Relaxed structures from a DFT study of Zn on Co's site at the basal ⟨a⟩ edge dislocation in Co (P63/mmc)

They can include metastable forms and reference structures, such as a clean host or a free molecule. Learned potentials proposed many of the starting structures, and made any amorphous part.

The defect in the dipole's cell (Co743Zn, net moment 1232.8 μB), relaxed in RPBE with the first 500 atoms held:
744
Lattice="39.1538 0 0 0.0682 24.4975 2.1788 0 0 8.7151" pbc="T T T"
Co 9.427 5.296 0.511
Co 12.111 5.293 0.528
Co 4.012 5.225 0.642
Co 6.728 5.303 0.561
Co 14.832 5.261 0.603
Co 19.924 0.987 0.742
Co 38.115 0.956 0.746
Co 1.569 1.085 0.725
Co 17.309 1.12 0.718
Co 4.181 1.202 0.7
Co 14.694 1.227 0.691
Co 6.795 1.272 0.68
Co 9.428 1.291 0.673
Co 12.07 1.279 0.676
Co 25.227 4.828 0.71
Co 27.77 4.785 0.712
Co 30.311 4.782 0.713
Co 32.853 4.818 0.712
Co 22.678 4.904 0.705
Co 35.397 4.888 0.71
Co 20.113 5.01 0.694
Co 37.952 4.985 0.704
Co 1.378 5.101 0.686
Co 17.511 5.135 0.667
Co 27.724 0.73 0.791
Co 30.327 0.726 0.792
Co 25.126 0.775 0.777
Co 32.924 0.762 0.779
Co 35.516 0.841 0.763
Co 22.529 0.862 0.76
Co 5.88 9.446 0.857
Co 10.704 9.447 0.927
Co 8.297 9.457 0.914
Co 13.114 9.45 0.887
Co 8.098 3.301 1.234
Co 10.758 3.294 1.22
Co 2.815 3.167 1.345
Co 16.056 3.208 1.316
Co 5.452 3.277 1.287
Co 13.414 3.287 1.257
Co 29.032 2.748 1.447
Co 23.881 2.838 1.432
Co 26.457 2.773 1.443
Co 31.605 2.765 1.446
Co 34.178 2.823 1.438
Co 21.295 2.939 1.408
Co 36.756 2.914 1.421
Co 0.197 3.033 1.391
Co 18.688 3.068 1.37
Co 31.555 6.834 1.409
Co 34.058 6.886 1.416
Co 36.555 6.968 1.428
Co 39.034 7.077 1.449
Co 36.426 11.074 1.426
Co 36.335 15.195 1.408
Co 19.091 7.109 1.463
Co 2.326 7.209 1.496
Co 16.668 7.256 1.538
Co 38.873 11.199 1.466
Co 2.159 11.333 1.507
Co 38.774 15.333 1.453
Co 2.073 15.455 1.482
Co 4.541 15.55 1.504
Co 7.018 15.61 1.521
Co 9.498 15.634 1.53
Co 11.977 15.621 1.527
Co 14.454 15.571 1.511
Co 4.726 7.351 1.606
Co 4.603 11.448 1.552
Co 7.053 11.51 1.598
Co 9.497 11.519 1.625
Co 11.937 11.513 1.614
Co 14.385 11.471 1.573
Co 7.105 7.394 1.748
Co 14.284 7.38 1.679
Co 9.499 7.357 1.81
Co 11.901 7.366 1.789
Co 8.084 5.301 2.708
Co 10.768 5.293 2.689
Co 13.466 5.29 2.739
Co 2.685 5.163 2.847
Co 16.184 5.202 2.819
Co 5.364 5.279 2.782
Co 34.017 8.931 2.846
Co 36.408 13.135 2.837
Co 36.248 17.255 2.838
Co 23.828 0.813 2.948
Co 21.228 0.921 2.93
Co 36.815 0.895 2.934
Co 0.264 1.021 2.915
Co 2.875 1.147 2.892
Co 18.617 1.054 2.909
Co 5.487 1.244 2.867
Co 16.001 1.18 2.883
Co 8.109 1.286 2.854
Co 10.75 1.288 2.852
Co 13.384 1.26 2.861
Co 26.499 4.802 2.89
Co 29.041 4.779 2.891
Co 31.582 4.795 2.891
Co 34.124 4.849 2.89
Co 23.953 4.862 2.887
Co 36.673 4.933 2.886
Co 0.084 5.042 2.875
Co 21.398 4.954 2.88
Co 18.818 5.07 2.862
Co 36.488 9.019 2.867
Co 38.945 9.135 2.894
Co 2.234 9.27 2.934
Co 38.848 13.268 2.879
Co 2.138 13.397 2.919
Co 38.682 17.392 2.898
Co 2 17.507 2.923
Co 4.494 17.596 2.936
Co 14.507 17.618 2.94
Co 6.996 17.656 2.944
Co 9.501 17.681 2.947
Co 12.005 17.668 2.946
Co 1.774 21.559 2.94
Co 17.234 21.588 2.938
Co 4.356 21.657 2.92
Co 6.929 21.723 2.91
Co 12.077 21.736 2.91
Co 14.652 21.68 2.919
Co 9.502 21.751 2.907
Co 26.424 0.747 2.964
Co 29.026 0.724 2.973
Co 31.626 0.739 2.966
Co 34.22 0.796 2.95
Co 16.754 9.315 2.956
Co 4.665 9.403 2.997
Co 14.325 9.43 3.032
Co 4.591 13.5 2.958
Co 14.402 13.522 2.971
Co 7.047 13.562 2.987
Co 9.499 13.581 2.998
Co 11.949 13.57 2.994
Co 35.703 21.3 3.024
Co 38.328 21.434 2.974
Co 9.501 9.449 3.107
Co 7.091 9.462 3.068
Co 11.908 9.45 3.091
Co 6.774 3.299 3.437
Co 9.428 3.297 3.399
Co 12.088 3.293 3.412
Co 1.503 3.099 3.549
Co 17.375 3.14 3.523
Co 4.133 3.23 3.496
Co 14.736 3.26 3.465
Co 25.169 2.801 3.617
Co 27.744 2.755 3.625
Co 30.319 2.752 3.626
Co 32.892 2.789 3.622
Co 22.59 2.884 3.6
Co 35.466 2.864 3.609
Co 19.995 3.001 3.57
Co 38.051 2.971 3.586
Co 32.807 6.855 3.591
Co 35.308 6.923 3.6
Co 37.798 7.02 3.615
Co 1.109 7.141 3.646
Co 35.2 11.022 3.585
Co 37.65 11.134 3.625
Co 37.553 15.265 3.612
Co 0.845 15.397 3.647
Co 3.142 19.59 3.646
Co 15.861 19.616 3.647
Co 5.689 19.667 3.643
Co 8.231 19.712 3.642
Co 10.772 19.718 3.642
Co 13.314 19.685 3.644
Co 36.955 23.383 3.635
Co 0.411 23.512 3.613
Co 18.601 23.545 3.607
Co 3.012 23.633 3.595
Co 5.606 23.722 3.579
Co 13.402 23.739 3.573
Co 15.998 23.662 3.589
Co 8.2 23.768 3.565
Co 10.802 23.773 3.561
Co 17.873 7.18 3.671
Co 3.531 7.281 3.721
Co 0.939 11.266 3.665
Co 3.38 11.396 3.708
Co 15.61 11.429 3.727
Co 3.305 15.506 3.672
Co 5.779 15.585 3.692
Co 8.258 15.627 3.706
Co 10.738 15.632 3.709
Co 13.216 15.601 3.699
Co 37.147 19.369 3.677
Co 0.583 19.487 3.654
Co 31.726 23.219 3.678
Co 34.343 23.275 3.661
Co 15.473 7.331 3.782
Co 5.828 11.487 3.755
Co 8.277 11.519 3.794
Co 10.717 11.517 3.803
Co 13.16 11.499 3.775
Co 5.916 7.396 3.861
Co 13.095 7.382 3.925
Co 8.299 7.373 3.97
Co 10.701 7.354 3.988
Co 6.728 5.302 4.919
Co 9.427 5.296 4.868
Co 12.111 5.294 4.886
Co 14.694 1.227 5.049
Co 6.795 1.272 5.037
Co 9.428 1.291 5.031
Co 12.07 1.279 5.034
Co 1.378 5.101 5.043
Co 17.511 5.135 5.024
Co 4.011 5.226 4.999
Co 14.831 5.261 4.96
Co 35.254 8.971 5.035
Co 37.628 13.2 5.037
Co 27.724 0.73 5.149
Co 25.126 0.775 5.135
Co 32.924 0.762 5.137
Co 35.516 0.841 5.121
Co 22.529 0.862 5.118
Co 19.924 0.987 5.099
Co 38.115 0.956 5.104
Co 1.569 1.085 5.083
Co 17.309 1.12 5.075
Co 4.181 1.202 5.058
Co 25.227 4.828 5.067
Co 27.77 4.785 5.07
Co 30.311 4.782 5.07
Co 32.853 4.818 5.07
Co 22.678 4.904 5.063
Co 35.397 4.888 5.068
Co 20.113 5.01 5.052
Co 37.952 4.985 5.061
Co 37.719 9.074 5.058
Co 1.014 9.201 5.09
Co 3.45 9.34 5.14
Co 0.915 13.334 5.078
Co 3.363 13.453 5.117
Co 37.459 17.326 5.054
Co 0.76 17.452 5.092
Co 3.245 17.555 5.109
Co 5.744 17.63 5.119
Co 13.257 17.647 5.123
Co 8.248 17.673 5.125
Co 10.753 17.679 5.126
Co 0.477 21.499 5.134
Co 3.067 21.612 5.108
Co 15.941 21.639 5.106
Co 5.642 21.695 5.093
Co 8.215 21.742 5.087
Co 10.789 21.749 5.087
Co 13.364 21.713 5.092
Co 30.327 0.726 5.15
Co 5.88 9.446 5.214
Co 15.539 9.382 5.171
Co 13.114 9.45 5.245
Co 5.819 13.536 5.153
Co 8.274 13.576 5.174
Co 10.724 13.579 5.176
Co 13.175 13.552 5.164
Co 34.384 21.243 5.232
Co 37.018 21.367 5.176
Co 10.704 9.447 5.285
Co 8.297 9.457 5.272
Co 5.452 3.278 5.645
Co 8.099 3.301 5.591
Co 10.759 3.294 5.577
Co 13.414 3.287 5.615
Co 0.197 3.033 5.748
Co 18.688 3.068 5.727
Co 2.815 3.167 5.703
Co 16.056 3.208 5.674
Co 6.902 23.75 5.75
Co 9.5 23.775 5.739
Co 12.103 23.761 5.744
Co 29.031 2.748 5.805
Co 23.881 2.838 5.789
Co 26.457 2.773 5.801
Co 31.605 2.765 5.803
Co 34.178 2.823 5.795
Co 21.295 2.939 5.766
Co 36.756 2.914 5.778
Co 31.555 6.834 5.767
Co 34.058 6.886 5.774
Co 36.555 6.968 5.786
Co 19.091 7.109 5.82
Co 39.034 7.077 5.806
Co 36.426 11.074 5.784
Co 38.873 11.199 5.823
Co 36.335 15.195 5.766
Co 38.774 15.333 5.81
Co 2.073 15.455 5.839
Co 38.447 19.429 5.842
Co 1.865 19.542 5.828
Co 4.416 19.633 5.823
Co 6.96 19.694 5.821
Co 9.501 19.72 5.82
Co 12.043 19.706 5.822
Co 14.587 19.655 5.824
Co 33.036 23.24 5.85
Co 35.649 23.324 5.827
Co 38.261 23.447 5.803
Co 19.906 23.478 5.797
Co 1.712 23.575 5.783
Co 17.298 23.608 5.777
Co 4.309 23.683 5.766
Co 14.7 23.706 5.76
Co 2.326 7.209 5.854
Co 16.668 7.256 5.895
Co 2.159 11.333 5.865
Co 4.603 11.448 5.91
Co 14.385 11.471 5.93
Co 4.541 15.55 5.861
Co 7.018 15.61 5.879
Co 9.498 15.634 5.888
Co 11.977 15.621 5.884
Co 14.454 15.571 5.869
Co 35.831 19.305 5.878
Co 4.726 7.352 5.964
Co 14.284 7.38 6.036
Co 7.053 11.51 5.956
Co 9.497 11.519 5.982
Co 11.937 11.513 5.972
Co 7.105 7.393 6.106
Co 11.901 7.366 6.147
Co 9.498 7.357 6.167
Co 10.768 5.293 7.047
Co 5.364 5.28 7.14
Co 8.084 5.301 7.065
Co 13.467 5.29 7.097
Co 2.875 1.147 7.249
Co 5.487 1.244 7.225
Co 16.001 1.18 7.24
Co 8.109 1.286 7.211
Co 10.75 1.288 7.21
Co 13.385 1.26 7.218
Co 26.499 4.802 7.247
Co 29.041 4.779 7.249
Co 31.582 4.795 7.249
Co 34.124 4.849 7.248
Co 23.953 4.862 7.244
Co 36.673 4.933 7.244
Co 0.084 5.042 7.233
Co 21.398 4.954 7.237
Co 18.818 5.07 7.22
Co 2.685 5.163 7.205
Co 16.184 5.202 7.176
Co 34.017 8.931 7.204
Co 36.488 9.019 7.225
Co 36.408 13.135 7.194
Co 38.848 13.268 7.237
Co 36.248 17.255 7.195
Co 26.424 0.747 7.322
Co 29.026 0.724 7.33
Co 31.626 0.739 7.323
Co 23.828 0.813 7.305
Co 34.22 0.796 7.308
Co 21.228 0.921 7.288
Co 36.815 0.895 7.292
Co 0.264 1.021 7.273
Co 18.617 1.054 7.266
Co 38.945 9.135 7.252
Co 2.234 9.27 7.291
Co 16.754 9.314 7.314
Co 2.138 13.397 7.276
Co 4.591 13.5 7.315
Co 14.402 13.522 7.328
Co 7.047 13.562 7.345
Co 38.682 17.392 7.256
Co 2 17.507 7.28
Co 4.494 17.596 7.293
Co 14.507 17.618 7.297
Co 6.996 17.656 7.302
Co 9.501 17.681 7.305
Co 12.005 17.668 7.304
Co 38.328 21.434 7.332
Co 1.774 21.558 7.298
Co 17.234 21.588 7.296
Co 4.356 21.658 7.278
Co 6.929 21.723 7.268
Co 12.077 21.736 7.267
Co 14.652 21.68 7.276
Co 9.502 21.751 7.265
Co 4.665 9.403 7.354
Co 14.325 9.43 7.389
Co 7.091 9.461 7.426
Co 11.908 9.45 7.449
Co 9.499 13.581 7.356
Co 11.949 13.57 7.351
Co 35.703 21.3 7.382
Co 9.501 9.449 7.464
Co 6.773 3.299 7.794
Co 9.428 3.296 7.756
Co 12.088 3.293 7.769
Co 14.736 3.26 7.823
Co 19.995 3.001 7.927
Co 38.051 2.971 7.944
Co 1.503 3.099 7.906
Co 17.375 3.14 7.881
Co 4.133 3.23 7.853
Co 32.807 6.855 7.948
Co 35.2 11.022 7.943
Co 5.605 23.722 7.937
Co 13.402 23.739 7.93
Co 15.998 23.662 7.947
Co 8.2 23.768 7.922
Co 10.802 23.773 7.919
Co 25.169 2.801 7.975
Co 27.744 2.755 7.982
Co 30.319 2.752 7.983
Co 32.892 2.789 7.979
Co 22.59 2.884 7.958
Co 35.466 2.864 7.967
Co 35.308 6.923 7.958
Co 37.798 7.02 7.973
Co 1.109 7.141 8.003
Co 17.873 7.18 8.028
Co 37.65 11.134 7.982
Co 0.939 11.266 8.022
Co 37.553 15.265 7.969
Co 0.845 15.397 8.005
Co 3.305 15.506 8.03
Co 5.779 15.585 8.049
Co 37.147 19.368 8.035
Co 0.583 19.487 8.012
Co 3.142 19.59 8.003
Co 15.861 19.616 8.005
Co 5.689 19.667 8
Co 8.231 19.712 7.999
Co 10.772 19.718 8
Co 13.314 19.685 8.001
Co 31.726 23.219 8.035
Co 34.343 23.275 8.018
Co 36.955 23.383 7.993
Co 0.411 23.512 7.971
Co 18.601 23.545 7.965
Co 3.012 23.633 7.953
Co 3.531 7.281 8.078
Co 15.473 7.33 8.139
Co 3.38 11.396 8.066
Co 15.61 11.429 8.085
Co 5.828 11.487 8.112
Co 13.16 11.5 8.132
Co 8.258 15.627 8.063
Co 10.738 15.632 8.067
Co 13.216 15.601 8.056
Co 5.916 7.397 8.218
Co 8.276 11.519 8.152
Co 10.717 11.517 8.16
Co 8.298 7.372 8.327
Co 10.701 7.354 8.346
Co 13.095 7.382 8.282
Co 35.254 8.971 9.392
Co 37.719 9.074 9.416
Co 1.014 9.201 9.448
Co 37.628 13.2 9.395
Co 0.915 13.334 9.435
Co 37.459 17.326 9.411
Co 0.76 17.452 9.449
Co 5.642 21.695 9.45
Co 8.215 21.742 9.444
Co 10.789 21.749 9.444
Co 13.364 21.713 9.449
Co 3.45 9.34 9.498
Co 15.539 9.382 9.529
Co 3.363 13.453 9.475
Co 5.819 13.536 9.511
Co 8.274 13.576 9.531
Co 10.724 13.579 9.534
Co 13.175 13.551 9.521
Co 3.245 17.555 9.466
Co 5.744 17.63 9.477
Co 13.257 17.647 9.48
Co 8.248 17.673 9.482
Co 10.753 17.679 9.484
Co 37.018 21.367 9.533
Co 0.477 21.499 9.492
Co 3.066 21.612 9.465
Co 15.941 21.639 9.463
Co 34.384 21.243 9.589
Co 1.712 23.575 10.14
Co 17.298 23.608 10.134
Co 4.309 23.683 10.124
Co 6.902 23.75 10.108
Co 14.7 23.706 10.117
Co 9.5 23.776 10.097
Co 12.103 23.761 10.102
Co 35.831 19.305 10.236
Co 38.447 19.429 10.2
Co 1.865 19.542 10.185
Co 4.416 19.632 10.18
Co 6.96 19.694 10.178
Co 9.501 19.72 10.178
Co 12.043 19.706 10.179
Co 14.587 19.655 10.181
Co 33.036 23.24 10.207
Co 35.649 23.324 10.184
Co 38.261 23.447 10.16
Co 19.906 23.478 10.154
Co 26.546 6.839 1.409
Co 29.05 6.818 1.407
Co 24.046 6.897 1.416
Co 21.556 6.989 1.432
Co 26.618 10.938 1.365
Co 29.068 10.915 1.356
Co 31.518 10.929 1.363
Co 24.16 10.995 1.393
Co 33.973 10.979 1.388
Co 21.709 11.096 1.434
Co 21.808 15.22 1.412
Co 19.268 11.232 1.478
Co 16.831 11.371 1.524
Co 19.374 15.363 1.459
Co 16.921 15.484 1.489
Co 29.081 17.147 2.538
Co 31.479 17.115 2.58
Co 26.689 17.165 2.563
Co 26.635 12.955 2.746
Co 29.075 12.978 2.728
Co 31.515 12.981 2.747
Co 33.858 17.119 2.709
Co 24.294 17.189 2.707
Co 24.103 8.938 2.848
Co 26.583 8.88 2.831
Co 29.06 8.864 2.823
Co 31.539 8.879 2.83
Co 24.173 13.006 2.792
Co 33.964 13.029 2.79
Co 21.734 13.159 2.844
Co 21.903 17.28 2.842
Co 21.638 9.039 2.872
Co 19.189 9.168 2.905
Co 19.297 13.299 2.888
Co 16.853 13.429 2.931
Co 19.471 17.421 2.902
Co 16.999 17.534 2.926
Co 22.459 21.326 3.022
Co 19.833 21.464 2.972
Co 25.1 21.228 3.083
Co 27.757 21.21 3.127
Co 30.415 21.2 3.128
Co 33.064 21.208 3.082
Co 30.282 15.046 3.429
Co 27.903 15.05 3.423
Co 27.843 10.924 3.538
Co 30.292 10.919 3.536
Co 32.696 15.042 3.48
Zn 25.463 15.059 3.487
Co 27.799 6.824 3.587
Co 30.303 6.821 3.587
Co 22.798 6.939 3.602
Co 25.295 6.863 3.592
Co 20.318 7.045 3.623
Co 25.388 10.935 3.558
Co 32.745 10.948 3.552
Co 22.934 11.04 3.592
Co 20.488 11.162 3.634
Co 35.121 15.126 3.555
Co 23.006 15.153 3.56
Co 20.597 15.292 3.617
Co 21.213 23.411 3.63
Co 18.05 11.303 3.68
Co 18.148 15.427 3.654
Co 15.69 15.532 3.68
Co 34.492 19.245 3.731
Co 23.66 19.276 3.741
Co 21.008 19.397 3.678
Co 18.42 19.517 3.656
Co 26.449 23.23 3.675
Co 29.09 23.21 3.682
Co 23.828 23.296 3.657
Co 26.393 19.225 3.809
Co 29.078 19.202 3.848
Co 31.768 19.195 3.811
Co 27.863 17.13 4.724
Co 30.275 17.137 4.728
Co 32.666 17.099 4.813
Co 25.475 17.169 4.834
Co 27.848 12.988 4.915
Co 30.29 12.978 4.912
Co 32.737 12.999 4.945
Co 25.342 8.905 5.021
Co 27.82 8.866 5.005
Co 30.299 8.867 5.004
Co 32.779 8.901 5.016
Co 22.869 8.982 5.038
Co 25.401 12.967 4.968
Co 22.956 13.097 5
Co 35.187 13.075 4.993
Co 20.516 13.227 5.044
Co 23.1 17.195 4.967
Co 35.047 17.182 4.96
Co 20.411 9.101 5.066
Co 17.97 9.24 5.106
Co 18.076 13.367 5.088
Co 15.628 13.48 5.131
Co 20.692 17.354 5.056
Co 18.238 17.481 5.095
Co 15.754 17.58 5.113
Co 18.531 21.53 5.132
Co 23.779 21.269 5.234
Co 21.143 21.394 5.175
Co 26.427 21.212 5.291
Co 29.084 21.204 5.313
Co 31.742 21.198 5.287
Co 31.483 15.038 5.627
Co 29.077 15.052 5.602
Co 26.616 10.936 5.726
Co 29.065 10.917 5.713
Co 31.517 10.929 5.72
Co 33.972 10.98 5.745
Co 26.669 15.046 5.66
Co 24.232 15.083 5.734
Co 33.905 15.072 5.695
Co 26.548 6.839 5.768
Co 29.051 6.817 5.765
Co 24.045 6.897 5.775
Co 21.555 6.988 5.789
Co 24.16 10.994 5.754
Co 21.711 11.097 5.791
Co 19.269 11.232 5.836
Co 21.806 15.218 5.773
Co 19.374 15.363 5.815
Co 16.921 15.484 5.847
Co 19.709 19.459 5.844
Co 17.138 19.57 5.829
Co 22.52 23.349 5.822
Co 25.137 23.256 5.846
Co 16.831 11.371 5.882
Co 22.323 19.328 5.878
Co 27.768 23.216 5.858
Co 30.41 23.209 5.859
Co 25.024 19.232 5.957
Co 27.742 19.203 6.013
Co 30.421 19.201 6.014
Co 33.13 19.203 5.951
Co 26.675 17.127 6.943
Co 29.076 17.146 6.894
Co 31.476 17.116 6.936
Co 26.63 12.987 7.116
Co 29.071 12.979 7.086
Co 31.513 12.982 7.103
Co 33.963 13.03 7.147
Co 24.294 17.143 7.077
Co 33.856 17.12 7.066
Co 24.104 8.943 7.208
Co 26.58 8.885 7.19
Co 29.059 8.864 7.181
Co 31.539 8.879 7.188
Co 21.638 9.039 7.229
Co 24.178 13.041 7.161
Co 21.736 13.156 7.2
Co 19.297 13.299 7.245
Co 21.904 17.28 7.196
Co 19.189 9.168 7.262
Co 16.854 13.429 7.289
Co 19.471 17.421 7.259
Co 16.999 17.534 7.285
Co 19.834 21.464 7.33
Co 25.104 21.229 7.444
Co 33.065 21.207 7.439
Co 22.459 21.325 7.381
Co 27.755 21.206 7.485
Co 30.416 21.201 7.484
Co 30.278 15.046 7.786
Co 32.692 15.042 7.836
Co 25.457 15.056 7.848
Co 27.871 15.051 7.79
Co 27.798 6.824 7.945
Co 30.303 6.821 7.944
Co 25.295 6.864 7.948
Co 27.842 10.922 7.896
Co 30.291 10.919 7.893
Co 32.744 10.949 7.909
Co 25.389 10.957 7.917
Co 23.029 15.147 7.919
Co 35.12 15.126 7.912
Co 22.798 6.939 7.96
Co 20.318 7.045 7.98
Co 22.934 11.039 7.951
Co 20.489 11.162 7.992
Co 18.05 11.303 8.037
Co 20.596 15.292 7.975
Co 18.151 15.427 8.011
Co 15.69 15.532 8.037
Co 21.01 19.395 8.036
Co 18.42 19.517 8.013
Co 26.451 23.23 8.032
Co 29.089 23.209 8.039
Co 23.829 23.295 8.014
Co 21.213 23.411 7.988
Co 34.491 19.244 8.088
Co 23.665 19.27 8.089
Co 26.394 19.209 8.17
Co 29.082 19.207 8.202
Co 31.769 19.195 8.168
Co 27.882 17.147 9.081
Co 30.284 17.137 9.084
Co 25.49 17.117 9.171
Co 32.67 17.1 9.171
Co 25.405 13.011 9.31
Co 27.855 12.982 9.271
Co 30.294 12.977 9.268
Co 32.739 12.998 9.303
Co 35.187 13.075 9.35
Co 23.104 17.204 9.318
Co 35.049 17.182 9.318
Co 25.342 8.905 9.377
Co 27.82 8.87 9.362
Co 30.299 8.867 9.361
Co 32.778 8.901 9.373
Co 22.869 8.986 9.396
Co 20.411 9.101 9.423
Co 22.955 13.096 9.356
Co 20.516 13.228 9.402
Co 18.076 13.367 9.446
Co 20.693 17.354 9.414
Co 17.97 9.24 9.464
Co 15.628 13.48 9.489
Co 18.239 17.481 9.453
Co 15.755 17.58 9.47
Co 21.144 21.394 9.532
Co 18.531 21.529 9.49
Co 26.428 21.215 9.645
Co 31.742 21.198 9.645
Co 23.778 21.268 9.589
Co 29.088 21.208 9.67
Co 31.487 15.038 9.986
Co 24.234 15.096 10.038
Co 26.689 15.054 9.964
Co 29.087 15.053 9.956
Co 33.907 15.071 10.052
Co 22.328 19.33 10.237
Co 19.71 19.458 10.2
Co 17.138 19.57 10.187
Co 27.768 23.216 10.216
Co 30.411 23.21 10.218
Co 22.52 23.349 10.18
Co 25.137 23.256 10.204
Co 25.033 19.236 10.298
Co 33.129 19.203 10.309
Co 27.74 19.211 10.371
Co 30.421 19.201 10.372
